Relaxed structures from a DFT study of an adlayer of acac on Ni/Si-terminated NiSi(111)

They can include metastable forms and reference structures, such as a clean host or a free molecule. Learned potentials proposed many of the starting structures, and made any amorphous part.

A slab (C5H7Ni56O2Si64), relaxed in rev-vdW-DF2 with the first 68 atoms held:
134
Lattice="12.7812 0 0 -2.3901 12.0786 0 0 0 27.5" pbc="T T F"
Si 12.391 1.375 6
Si 5.402 4.395 6
Si 11.195 7.415 6
Si 4.207 10.434 6
Ni 7.761 0.351 6.214
Ni 0.773 3.371 6.214
Ni 6.566 6.391 6.214
Ni -0.422 9.41 6.214
Si 2.795 2.331 6.349
Si 8.588 5.351 6.349
Si 1.6 8.37 6.349
Si 7.393 11.39 6.349
Si 8.068 2.721 6.425
Si 1.08 5.741 6.425
Si 6.873 8.76 6.425
Si -0.115 11.78 6.425
Ni 10.09 1.681 6.56
Ni 3.102 4.701 6.56
Ni 8.895 7.721 6.56
Ni 1.907 10.74 6.56
Si 5.46 0.657 6.774
Si 11.253 3.677 6.774
Si 4.265 6.697 6.774
Si 10.058 9.716 6.774
Ni 4.741 2.824 7.511
Ni 10.534 5.844 7.511
Ni 3.546 8.863 7.511
Ni 9.339 11.883 7.511
Ni 1.213 1.257 7.78
Ni 7.007 4.277 7.78
Ni 0.018 7.296 7.78
Ni 5.811 10.316 7.78
Si 7.483 0.404 8.517
Si 0.494 3.424 8.517
Si 6.288 6.443 8.517
Si -0.701 9.463 8.517
Ni 8.646 2.4 8.731
Ni 1.658 5.42 8.731
Ni 7.451 8.439 8.731
Ni 0.463 11.459 8.731
Si 10.668 1.36 8.866
Si 3.16 1.75 8.942
Si 3.68 4.379 8.866
Si 8.953 4.77 8.942
Si 9.473 7.399 8.866
Si 1.965 7.789 8.942
Si 2.485 10.419 8.866
Si 7.758 10.809 8.942
Ni 5.182 0.71 9.077
Ni 10.975 3.73 9.077
Ni 3.987 6.749 9.077
Ni 9.78 9.769 9.077
Si 6.345 2.706 9.291
Si -0.643 5.725 9.291
Si 5.15 8.745 9.291
Si -1.838 11.765 9.291
Ni -0.167 1.853 10.028
Ni 5.627 4.873 10.028
Ni -1.362 7.892 10.028
Ni 4.432 10.912 10.028
Ni 9.087 0.286 10.296
Ni 2.099 3.305 10.296
Ni 7.892 6.325 10.296
Ni 0.903 9.345 10.296
Si 8.368 2.453 11.033
Si 1.38 5.472 11.033
Si 7.173 8.492 11.033
Si 0.185 11.512 11.033
Ni 3.739 1.426 11.211
Ni 9.523 4.443 11.224
Ni 2.535 7.463 11.238
Ni 8.316 10.501 11.243
Si 5.753 0.385 11.403
Si 11.032 0.791 11.446
Si 11.556 3.402 11.405
Si 4.542 6.382 11.416
Si 10.336 9.428 11.412
Si 2.841 9.829 11.429
Si 4.044 3.771 11.494
Si 9.818 6.816 11.493
Ni 4.851 8.748 11.543
Ni 6.075 2.733 11.579
Ni -0.937 5.766 11.569
Ni -2.122 11.803 11.568
Si 1.455 1.722 11.79
Si 7.235 4.752 11.78
Si 0.242 7.76 11.793
Si 6.027 10.764 11.833
Ni 0.712 3.915 12.549
Ni 6.486 6.934 12.533
Ni -0.501 9.94 12.537
Ni 7.628 0.924 12.686
Ni 9.957 2.382 12.825
Ni 1.731 11.339 12.816
Ni 2.956 5.329 12.85
Ni 8.747 8.394 12.857
Ni 11.555 0.485 13.645
Si 3.46 1.35 13.602
Si 9.188 4.411 13.633
Si 2.197 7.361 13.637
Ni 3.317 9.457 13.631
Si 8.039 10.475 13.619
Ni 4.589 3.46 13.716
Ni 10.308 6.514 13.719
Si -0.549 5.369 13.937
Si 5.271 8.391 13.912
Si -1.688 11.428 13.938
Si 3.647 11.763 13.937
Ni 1.077 1.627 13.977
Si 11.911 2.846 14.009
Ni 6.86 4.73 13.969
Si 4.889 5.865 14.025
Ni -0.148 7.649 13.987
Si 10.701 8.895 14.024
Si 6.648 2.499 14.15
Ni 5.701 10.687 14.083
Si 9.369 0.654 14.193
Si 2.355 3.506 14.219
Si 1.116 9.552 14.232
Si 8.097 6.613 14.252
C 6.22 0.409 15.739
O 6.68 1.77 15.673
O 9.266 0.775 15.882
C 4.901 11.507 16.177
H 4.219 1.011 16.288
C 6.256 11.707 16.323
H 4.506 10.599 16.641
H 8.088 10.617 16.609
C 5.009 0.338 16.654
H 2.212 11.394 16.699
C 7.141 10.817 17.136
H 6.651 9.867 17.383
H 5.288 0.657 17.672
H 7.399 11.343 18.071

A slab (C5H7Ni56O2Si64), relaxed in rev-vdW-DF2 with the first 68 atoms held:
134
Lattice="12.7812 0 0 -2.3901 12.0786 0 0 0 27.5" pbc="T T F"
Si 12.391 1.375 6
Si 5.402 4.395 6
Si 11.195 7.415 6
Si 4.207 10.434 6
Ni 7.761 0.351 6.214
Ni 0.773 3.371 6.214
Ni 6.566 6.391 6.214
Ni -0.422 9.41 6.214
Si 2.795 2.331 6.349
Si 8.588 5.351 6.349
Si 1.6 8.37 6.349
Si 7.393 11.39 6.349
Si 8.068 2.721 6.425
Si 1.08 5.741 6.425
Si 6.873 8.76 6.425
Si -0.115 11.78 6.425
Ni 10.09 1.681 6.56
Ni 3.102 4.701 6.56
Ni 8.895 7.721 6.56
Ni 1.907 10.74 6.56
Si 5.46 0.657 6.774
Si 11.253 3.677 6.774
Si 4.265 6.697 6.774
Si 10.058 9.716 6.774
Ni 4.741 2.824 7.511
Ni 10.534 5.844 7.511
Ni 3.546 8.863 7.511
Ni 9.339 11.883 7.511
Ni 1.213 1.257 7.78
Ni 7.007 4.277 7.78
Ni 0.018 7.296 7.78
Ni 5.811 10.316 7.78
Si 7.483 0.404 8.517
Si 0.494 3.424 8.517
Si 6.288 6.443 8.517
Si -0.701 9.463 8.517
Ni 8.646 2.4 8.731
Ni 1.658 5.42 8.731
Ni 7.451 8.439 8.731
Ni 0.463 11.459 8.731
Si 10.668 1.36 8.866
Si 3.16 1.75 8.942
Si 3.68 4.379 8.866
Si 8.953 4.77 8.942
Si 9.473 7.399 8.866
Si 1.965 7.789 8.942
Si 2.485 10.419 8.866
Si 7.758 10.809 8.942
Ni 5.182 0.71 9.077
Ni 10.975 3.73 9.077
Ni 3.987 6.749 9.077
Ni 9.78 9.769 9.077
Si 6.345 2.706 9.291
Si -0.643 5.725 9.291
Si 5.15 8.745 9.291
Si -1.838 11.765 9.291
Ni -0.167 1.853 10.028
Ni 5.627 4.873 10.028
Ni -1.362 7.892 10.028
Ni 4.432 10.912 10.028
Ni 9.087 0.286 10.296
Ni 2.099 3.305 10.296
Ni 7.892 6.325 10.296
Ni 0.903 9.345 10.296
Si 8.368 2.453 11.033
Si 1.38 5.472 11.033
Si 7.173 8.492 11.033
Si 0.185 11.512 11.033
Ni 3.725 1.413 11.227
Ni 9.523 4.438 11.234
Ni 2.54 7.484 11.255
Ni 8.312 10.516 11.273
Si 5.742 0.352 11.426
Si 11.04 0.767 11.446
Si 11.534 3.371 11.414
Si 4.539 6.395 11.412
Si 9.832 6.803 11.438
Si 10.308 9.416 11.435
Si 4.027 3.784 11.493
Si 2.84 9.844 11.481
Ni -2.124 11.773 11.542
Ni 6.05 2.724 11.571
Ni -0.93 5.741 11.569
Ni 4.847 8.773 11.588
Si 0.266 7.735 11.726
Si 1.435 1.728 11.769
Si 7.229 4.728 11.79
Si 6.028 10.759 11.778
Ni 0.691 3.909 12.53
Ni 6.48 6.907 12.512
Ni 7.692 0.859 12.556
Ni -0.562 9.95 12.646
Ni 9.948 2.292 12.831
Ni 8.713 8.327 12.808
Ni 2.962 5.36 12.86
Ni 1.739 11.385 12.863
Ni 11.607 0.432 13.644
Si 3.4 1.386 13.612
Si 9.172 4.315 13.635
Ni 10.275 6.402 13.649
Ni 4.522 3.475 13.724
Si 2.164 7.378 13.667
Ni 3.26 9.48 13.727
Si 6.443 2.318 13.94
Ni -0.169 7.528 13.863
Si -1.486 11.617 13.905
Si 9.403 0.334 14.038
Ni 1.071 1.753 13.957
Si 11.863 2.82 14.034
Ni 6.843 4.601 13.99
Si -0.595 5.288 13.954
Si 4.926 5.849 14.027
Si 5.209 8.335 13.954
Si 10.656 8.685 13.98
Ni 5.662 10.585 13.982
Si 3.715 11.843 14.016
Si 8.078 10.175 14.094
Si 2.31 3.607 14.243
Si 8.079 6.524 14.194
Si 1.028 9.554 14.226
O 8.805 9.984 15.633
C 10.18 9.558 15.684
O 0.523 9.908 15.843
C -1.728 10.788 15.948
C -0.357 10.841 16.227
H -2.296 11.597 16.421
H 3.557 0.248 16.471
H 9.69 7.674 16.643
C 10.311 8.562 16.837
H -1.426 8.238 16.957
C 0.246 11.986 16.971
H 1.935 0.746 17.071
H 9.964 9.033 17.771
H 0.534 11.64 17.979

A slab (C5H7Ni56O2Si64), relaxed in rev-vdW-DF2 with the first 68 atoms held:
134
Lattice="12.7812 0 0 -2.3901 12.0786 0 0 0 27.5" pbc="T T F"
Si 12.391 1.375 6
Si 5.402 4.395 6
Si 11.195 7.415 6
Si 4.207 10.434 6
Ni 7.761 0.351 6.214
Ni 0.773 3.371 6.214
Ni 6.566 6.391 6.214
Ni -0.422 9.41 6.214
Si 2.795 2.331 6.349
Si 8.588 5.351 6.349
Si 1.6 8.37 6.349
Si 7.393 11.39 6.349
Si 8.068 2.721 6.425
Si 1.08 5.741 6.425
Si 6.873 8.76 6.425
Si -0.115 11.78 6.425
Ni 10.09 1.681 6.56
Ni 3.102 4.701 6.56
Ni 8.895 7.721 6.56
Ni 1.907 10.74 6.56
Si 5.46 0.657 6.774
Si 11.253 3.677 6.774
Si 4.265 6.697 6.774
Si 10.058 9.716 6.774
Ni 4.741 2.824 7.511
Ni 10.534 5.844 7.511
Ni 3.546 8.863 7.511
Ni 9.339 11.883 7.511
Ni 1.213 1.257 7.78
Ni 7.007 4.277 7.78
Ni 0.018 7.296 7.78
Ni 5.811 10.316 7.78
Si 7.483 0.404 8.517
Si 0.494 3.424 8.517
Si 6.288 6.443 8.517
Si -0.701 9.463 8.517
Ni 8.646 2.4 8.731
Ni 1.658 5.42 8.731
Ni 7.451 8.439 8.731
Ni 0.463 11.459 8.731
Si 10.668 1.36 8.866
Si 3.16 1.75 8.942
Si 3.68 4.379 8.866
Si 8.953 4.77 8.942
Si 9.473 7.399 8.866
Si 1.965 7.789 8.942
Si 2.485 10.419 8.866
Si 7.758 10.809 8.942
Ni 5.182 0.71 9.077
Ni 10.975 3.73 9.077
Ni 3.987 6.749 9.077
Ni 9.78 9.769 9.077
Si 6.345 2.706 9.291
Si -0.643 5.725 9.291
Si 5.15 8.745 9.291
Si -1.838 11.765 9.291
Ni -0.167 1.853 10.028
Ni 5.627 4.873 10.028
Ni -1.362 7.892 10.028
Ni 4.432 10.912 10.028
Ni 9.087 0.286 10.296
Ni 2.099 3.305 10.296
Ni 7.892 6.325 10.296
Ni 0.903 9.345 10.296
Si 8.368 2.453 11.033
Si 1.38 5.472 11.033
Si 7.173 8.492 11.033
Si 0.185 11.512 11.033
Ni 9.505 4.471 11.235
Ni 2.534 7.454 11.225
Ni 3.738 1.443 11.253
Ni 8.326 10.485 11.252
Si 5.738 0.358 11.415
Si 11.015 0.776 11.443
Si 11.483 3.384 11.403
Si 4.551 6.396 11.418
Si 10.329 9.401 11.416
Si 4.038 3.8 11.484
Si 9.848 6.793 11.467
Si 2.833 9.826 11.489
Ni 6.045 2.74 11.595
Ni -0.914 5.741 11.567
Ni 4.855 8.769 11.571
Ni -2.128 11.773 11.564
Si 1.467 1.686 11.719
Si 7.235 4.725 11.779
Si 0.248 7.766 11.766
Si 6.028 10.776 11.791
Ni 7.672 0.877 12.533
Ni 6.495 6.902 12.548
Ni -0.509 9.934 12.52
Ni 0.624 3.864 12.559
Ni 2.926 5.349 12.835
Ni 8.754 8.309 12.841
Ni 9.918 2.305 12.864
Ni 1.757 11.396 12.858
Ni 11.464 0.323 13.631
Si 2.19 7.402 13.62
Si 7.952 10.324 13.647
Si 3.385 1.37 13.671
Ni 10.405 6.414 13.688
Ni 3.305 9.503 13.719
Ni 4.436 3.471 13.754
Ni 1.059 1.446 13.856
Ni -0.135 7.731 13.944
Si 5.223 8.348 13.937
Si 6.383 2.313 13.96
Si 11.885 2.591 13.95
Si 9.353 4.267 14.001
Ni 6.853 4.568 13.965
Si -0.285 5.487 13.99
Si 4.903 5.817 14.005
Si 10.675 8.823 14.034
Ni 5.624 10.63 13.985
Si -1.8 11.287 13.954
Si 3.709 11.886 14.024
Si 8.171 6.42 14.115
Si 9.273 0.462 14.217
Si 2.179 3.589 14.22
Si 1.094 9.61 14.226
O 1.487 4.066 15.69
C 0.138 4.569 15.702
C 11.964 3.303 15.806
O 9.632 3.974 15.81
H -0.248 2.578 16.413
C 10.632 3.421 16.389
H 0.706 6.322 16.823
C 0.004 5.48 16.911
H -1.016 5.89 16.973
H 10.457 1.671 17.571
C 10.347 2.764 17.699
H 0.234 4.928 17.837
H 9.328 2.984 18.035
H 11.084 3.067 18.458

A slab (C10H14Ni56O4Si64), relaxed in rev-vdW-DF2 with the first 68 atoms held:
148
Lattice="12.7812 0 0 -2.3901 12.0786 0 0 0 27.5" pbc="T T F"
Si 12.391 1.375 6
Si 5.402 4.395 6
Si 11.195 7.415 6
Si 4.207 10.434 6
Ni 7.761 0.351 6.214
Ni 0.773 3.371 6.214
Ni 6.566 6.391 6.214
Ni -0.422 9.41 6.214
Si 2.795 2.331 6.349
Si 8.588 5.351 6.349
Si 1.6 8.37 6.349
Si 7.393 11.39 6.349
Si 8.068 2.721 6.425
Si 1.08 5.741 6.425
Si 6.873 8.76 6.425
Si -0.115 11.78 6.425
Ni 10.09 1.681 6.56
Ni 3.102 4.701 6.56
Ni 8.895 7.721 6.56
Ni 1.907 10.74 6.56
Si 5.46 0.657 6.774
Si 11.253 3.677 6.774
Si 4.265 6.697 6.774
Si 10.058 9.716 6.774
Ni 4.741 2.824 7.511
Ni 10.534 5.844 7.511
Ni 3.546 8.863 7.511
Ni 9.339 11.883 7.511
Ni 1.213 1.257 7.78
Ni 7.007 4.277 7.78
Ni 0.018 7.296 7.78
Ni 5.811 10.316 7.78
Si 7.483 0.404 8.517
Si 0.494 3.424 8.517
Si 6.288 6.443 8.517
Si -0.701 9.463 8.517
Ni 8.646 2.4 8.731
Ni 1.658 5.42 8.731
Ni 7.451 8.439 8.731
Ni 0.463 11.459 8.731
Si 10.668 1.36 8.866
Si 3.16 1.75 8.942
Si 3.68 4.379 8.866
Si 8.953 4.77 8.942
Si 9.473 7.399 8.866
Si 1.965 7.789 8.942
Si 2.485 10.419 8.866
Si 7.758 10.809 8.942
Ni 5.182 0.71 9.077
Ni 10.975 3.73 9.077
Ni 3.987 6.749 9.077
Ni 9.78 9.769 9.077
Si 6.345 2.706 9.291
Si -0.643 5.725 9.291
Si 5.15 8.745 9.291
Si -1.838 11.765 9.291
Ni -0.167 1.853 10.028
Ni 5.627 4.873 10.028
Ni -1.362 7.892 10.028
Ni 4.432 10.912 10.028
Ni 9.087 0.286 10.296
Ni 2.099 3.305 10.296
Ni 7.892 6.325 10.296
Ni 0.903 9.345 10.296
Si 8.368 2.453 11.033
Si 1.38 5.472 11.033
Si 7.173 8.492 11.033
Si 0.185 11.512 11.033
Ni 3.723 1.443 11.24
Ni 9.536 4.446 11.216
Ni 2.528 7.483 11.241
Ni 8.341 10.485 11.216
Si 5.766 0.393 11.4
Si 11.035 0.75 11.44
Si 11.545 3.39 11.402
Si 4.044 3.818 11.448
Si 4.571 6.433 11.4
Si 9.839 6.79 11.441
Si 10.35 9.429 11.402
Si 2.849 9.857 11.448
Ni 6.064 2.751 11.568
Ni -0.917 5.732 11.552
Ni 4.869 8.79 11.568
Ni -2.112 11.771 11.552
Si 1.434 1.726 11.825
Si 7.248 4.741 11.79
Si 0.238 7.766 11.825
Si 6.053 10.781 11.79
Ni 7.706 0.886 12.545
Ni 6.511 6.925 12.545
Ni 0.645 3.955 12.685
Ni -0.55 9.994 12.684
Ni 9.925 2.267 12.812
Ni 2.98 5.427 12.821
Ni 8.729 8.306 12.812
Ni 1.785 11.466 12.821
Ni 11.579 0.39 13.646
Si 3.431 1.437 13.615
Ni 4.573 3.514 13.646
Si 9.233 4.336 13.607
Ni 10.384 6.429 13.646
Si 2.236 7.476 13.615
Ni 3.378 9.553 13.646
Si 8.037 10.375 13.607
Si 6.499 2.369 13.94
Si 11.818 2.724 13.938
Si 5.304 8.409 13.94
Si 10.622 8.763 13.938
Ni 6.87 4.644 13.979
Si 4.934 5.881 14.015
Ni 5.675 10.683 13.979
Si 3.739 11.92 14.015
Ni 1.118 1.734 14.079
Si -0.33 5.523 14.111
Ni -0.078 7.773 14.079
Si -1.525 11.563 14.11
Si 9.36 0.475 14.223
Si 2.401 3.731 14.201
Si 8.165 6.515 14.224
Si 1.206 9.77 14.201
C 12.017 3.465 15.734
O -0.307 4.831 15.662
C 10.822 9.506 15.734
O -1.501 10.871 15.661
O 2.288 3.842 15.893
O 1.092 9.881 15.893
C 0.314 2.474 16.135
C -0.882 8.514 16.136
C 1.675 2.666 16.28
H 10.026 4.064 16.319
C 0.479 8.706 16.281
H 8.831 10.107 16.317
H -0.076 1.552 16.578
H 3.53 1.615 16.563
H -1.273 7.593 16.579
H 2.332 7.653 16.562
H 10.418 2.367 16.716
C 10.824 3.39 16.67
H 9.222 8.411 16.718
C 9.628 9.434 16.67
C 2.556 1.743 17.063
C 1.36 7.783 17.064
H 2.09 0.76 17.208
H 0.893 6.801 17.212
H 11.119 3.701 17.686
H 9.923 9.747 17.686
H 2.758 2.204 18.045
H 1.564 8.246 18.045

A slab (C10H14Ni56O4Si64), relaxed in rev-vdW-DF2 with the first 68 atoms held:
148
Lattice="12.7812 0 0 -2.3901 12.0786 0 0 0 27.5" pbc="T T F"
Si 12.391 1.375 6
Si 5.402 4.395 6
Si 11.195 7.415 6
Si 4.207 10.434 6
Ni 7.761 0.351 6.214
Ni 0.773 3.371 6.214
Ni 6.566 6.391 6.214
Ni -0.422 9.41 6.214
Si 2.795 2.331 6.349
Si 8.588 5.351 6.349
Si 1.6 8.37 6.349
Si 7.393 11.39 6.349
Si 8.068 2.721 6.425
Si 1.08 5.741 6.425
Si 6.873 8.76 6.425
Si -0.115 11.78 6.425
Ni 10.09 1.681 6.56
Ni 3.102 4.701 6.56
Ni 8.895 7.721 6.56
Ni 1.907 10.74 6.56
Si 5.46 0.657 6.774
Si 11.253 3.677 6.774
Si 4.265 6.697 6.774
Si 10.058 9.716 6.774
Ni 4.741 2.824 7.511
Ni 10.534 5.844 7.511
Ni 3.546 8.863 7.511
Ni 9.339 11.883 7.511
Ni 1.213 1.257 7.78
Ni 7.007 4.277 7.78
Ni 0.018 7.296 7.78
Ni 5.811 10.316 7.78
Si 7.483 0.404 8.517
Si 0.494 3.424 8.517
Si 6.288 6.443 8.517
Si -0.701 9.463 8.517
Ni 8.646 2.4 8.731
Ni 1.658 5.42 8.731
Ni 7.451 8.439 8.731
Ni 0.463 11.459 8.731
Si 10.668 1.36 8.866
Si 3.16 1.75 8.942
Si 3.68 4.379 8.866
Si 8.953 4.77 8.942
Si 9.473 7.399 8.866
Si 1.965 7.789 8.942
Si 2.485 10.419 8.866
Si 7.758 10.809 8.942
Ni 5.182 0.71 9.077
Ni 10.975 3.73 9.077
Ni 3.987 6.749 9.077
Ni 9.78 9.769 9.077
Si 6.345 2.706 9.291
Si -0.643 5.725 9.291
Si 5.15 8.745 9.291
Si -1.838 11.765 9.291
Ni -0.167 1.853 10.028
Ni 5.627 4.873 10.028
Ni -1.362 7.892 10.028
Ni 4.432 10.912 10.028
Ni 9.087 0.286 10.296
Ni 2.099 3.305 10.296
Ni 7.892 6.325 10.296
Ni 0.903 9.345 10.296
Si 8.368 2.453 11.033
Si 1.38 5.472 11.033
Si 7.173 8.492 11.033
Si 0.185 11.512 11.033
Ni 9.524 4.432 11.242
Ni 2.524 7.477 11.248
Ni 8.345 10.508 11.24
Ni 3.721 1.458 11.271
Si 5.73 0.371 11.431
Si 11.537 3.353 11.43
Si 4.544 6.4 11.411
Si 9.832 6.803 11.422
Si 10.349 9.442 11.399
Si 2.852 9.846 11.413
Si 11.044 0.763 11.491
Ni 6.062 2.717 11.542
Si 4.047 3.792 11.452
Ni -0.938 5.712 11.544
Ni 4.868 8.767 11.563
Ni -2.113 11.783 11.593
Si 6.073 10.754 11.724
Si 1.438 1.708 11.772
Si 7.224 4.747 11.767
Si 0.229 7.735 11.83
Ni 6.486 6.923 12.522
Ni 7.649 0.89 12.641
Ni 0.712 3.879 12.555
Ni -0.565 9.961 12.684
Ni 2.97 5.346 12.834
Ni 8.727 8.326 12.804
Ni 1.748 11.403 12.8
Ni 9.934 2.303 12.86
Ni 4.65 3.478 13.639
Si 9.168 4.357 13.619
Ni 10.314 6.421 13.62
Si 2.201 7.388 13.622
Ni 3.338 9.445 13.598
Si 8.005 10.387 13.637
Ni 11.532 0.399 13.726
Si 6.746 2.576 13.89
Si -0.523 5.334 13.915
Si 10.634 8.725 13.929
Ni 5.659 10.569 13.863
Ni 1.098 1.641 13.98
Si 11.893 2.78 14.027
Ni 6.863 4.786 13.958
Si 4.887 5.869 14.043
Si 5.251 8.335 13.952
Si 3.695 11.718 13.993
Si 3.491 1.148 14.113
Si 2.456 3.424 14.052
Ni -0.115 7.625 14.083
Si 9.273 0.479 14.214
Si 8.127 6.617 14.236
Si 1.178 9.681 14.18
Si -1.552 11.513 14.174
O 4.268 0.991 15.635
C 5.64 0.558 15.681
C 10.783 9.422 15.741
O -1.527 10.78 15.697
O 8.772 0.872 15.832
C 6.532 1.791 15.9
O 1.036 9.755 15.87
C 7.904 1.815 16.205
C -0.942 8.42 16.163
C 0.419 8.595 16.284
H 8.788 10.039 16.293
H 5.978 2.604 16.384
H 9.462 3.254 16.497
H -1.347 7.509 16.612
H 2.255 7.507 16.569
C 9.567 9.347 16.648
H 9.146 8.329 16.672
H 2.778 10.813 16.768
C 3.415 11.698 16.882
C 8.512 2.948 16.963
H 7.833 3.807 17.029
H 4.464 11.38 16.975
C 1.302 7.693 17.089
H 0.813 6.735 17.31
H 9.846 9.642 17.674
H 5.507 0.153 17.8
H 8.748 2.602 17.985
H 1.544 8.2 18.039

A slab (C10H14Ni56O4Si64), relaxed in rev-vdW-DF2 with the first 68 atoms held:
148
Lattice="12.7812 0 0 -2.3901 12.0786 0 0 0 27.5" pbc="T T F"
Si 12.391 1.375 6
Si 5.402 4.395 6
Si 11.195 7.415 6
Si 4.207 10.434 6
Ni 7.761 0.351 6.214
Ni 0.773 3.371 6.214
Ni 6.566 6.391 6.214
Ni -0.422 9.41 6.214
Si 2.795 2.331 6.349
Si 8.588 5.351 6.349
Si 1.6 8.37 6.349
Si 7.393 11.39 6.349
Si 8.068 2.721 6.425
Si 1.08 5.741 6.425
Si 6.873 8.76 6.425
Si -0.115 11.78 6.425
Ni 10.09 1.681 6.56
Ni 3.102 4.701 6.56
Ni 8.895 7.721 6.56
Ni 1.907 10.74 6.56
Si 5.46 0.657 6.774
Si 11.253 3.677 6.774
Si 4.265 6.697 6.774
Si 10.058 9.716 6.774
Ni 4.741 2.824 7.511
Ni 10.534 5.844 7.511
Ni 3.546 8.863 7.511
Ni 9.339 11.883 7.511
Ni 1.213 1.257 7.78
Ni 7.007 4.277 7.78
Ni 0.018 7.296 7.78
Ni 5.811 10.316 7.78
Si 7.483 0.404 8.517
Si 0.494 3.424 8.517
Si 6.288 6.443 8.517
Si -0.701 9.463 8.517
Ni 8.646 2.4 8.731
Ni 1.658 5.42 8.731
Ni 7.451 8.439 8.731
Ni 0.463 11.459 8.731
Si 10.668 1.36 8.866
Si 3.16 1.75 8.942
Si 3.68 4.379 8.866
Si 8.953 4.77 8.942
Si 9.473 7.399 8.866
Si 1.965 7.789 8.942
Si 2.485 10.419 8.866
Si 7.758 10.809 8.942
Ni 5.182 0.71 9.077
Ni 10.975 3.73 9.077
Ni 3.987 6.749 9.077
Ni 9.78 9.769 9.077
Si 6.345 2.706 9.291
Si -0.643 5.725 9.291
Si 5.15 8.745 9.291
Si -1.838 11.765 9.291
Ni -0.167 1.853 10.028
Ni 5.627 4.873 10.028
Ni -1.362 7.892 10.028
Ni 4.432 10.912 10.028
Ni 9.087 0.286 10.296
Ni 2.099 3.305 10.296
Ni 7.892 6.325 10.296
Ni 0.903 9.345 10.296
Si 8.368 2.453 11.033
Si 1.38 5.472 11.033
Si 7.173 8.492 11.033
Si 0.185 11.512 11.033
Ni 3.738 1.449 11.237
Ni 9.535 4.44 11.212
Ni 2.537 7.464 11.241
Ni 8.32 10.502 11.247
Si 5.756 0.394 11.403
Si 11.034 0.794 11.412
Si 11.563 3.408 11.419
Si 4.554 6.393 11.412
Si 10.335 9.412 11.411
Si 2.841 9.834 11.427
Si 4.059 3.787 11.472
Si 9.831 6.797 11.488
Ni 4.855 8.749 11.541
Ni -2.126 11.781 11.548
Ni 6.082 2.735 11.576
Ni -0.916 5.751 11.576
Si 1.459 1.705 11.779
Si 7.248 4.747 11.779
Si 0.24 7.77 11.773
Si 6.028 10.762 11.828
Ni 6.501 6.925 12.537
Ni -0.504 9.949 12.53
Ni 7.637 0.919 12.687
Ni 0.655 3.939 12.688
Ni 9.958 2.352 12.814
Ni 2.96 5.355 12.829
Ni 8.75 8.376 12.843
Ni 1.739 11.361 12.813
Ni 11.554 0.433 13.596
Si 3.454 1.386 13.627
Si 9.226 4.396 13.61
Si 2.167 7.369 13.641
Ni 3.328 9.446 13.619
Si 8.031 10.439 13.619
Ni 4.609 3.461 13.679
Ni 10.376 6.506 13.693
Si 5.278 8.371 13.909
Si -1.692 11.411 13.93
Si 3.666 11.748 13.916
Ni 1.111 1.595 13.959
Si 11.873 2.712 14.039
Ni 6.878 4.713 13.964
Si 4.901 5.84 14.007
Ni -0.139 7.776 13.959
Si 10.677 8.898 14.029
Si -0.32 5.555 14.083
Ni 5.709 10.66 14.08
Si 9.384 0.63 14.183
Si 6.659 2.483 14.171
Si 2.378 3.619 14.229
Si 8.153 6.574 14.235
Si 1.14 9.618 14.228
O -0.351 4.926 15.635
C 6.235 0.349 15.728
O 6.662 1.724 15.689
C 11.995 3.561 15.815
O 9.279 0.727 15.879
O 2.251 3.966 15.879
H 9.936 4.172 16.146
H 4.182 0.798 16.208
C 4.921 11.45 16.159
C 6.275 11.648 16.303
C 0.27 2.771 16.539
C 5.018 0.218 16.624
C 10.719 3.584 16.648
H 4.53 10.536 16.613
H 8.117 10.572 16.582
C 1.591 3.064 16.672
H 2.304 11.246 16.701
H 10.333 2.57 16.821
C 7.165 10.752 17.106
H -0.114 1.985 17.195
H 6.684 9.793 17.331
H 3.45 2.294 17.422
H 5.248 0.595 17.634
H 10.931 4.065 17.617
C 2.442 2.535 17.78
H 7.409 11.262 18.055
H 1.99 1.657 18.258
H 2.557 3.324 18.543
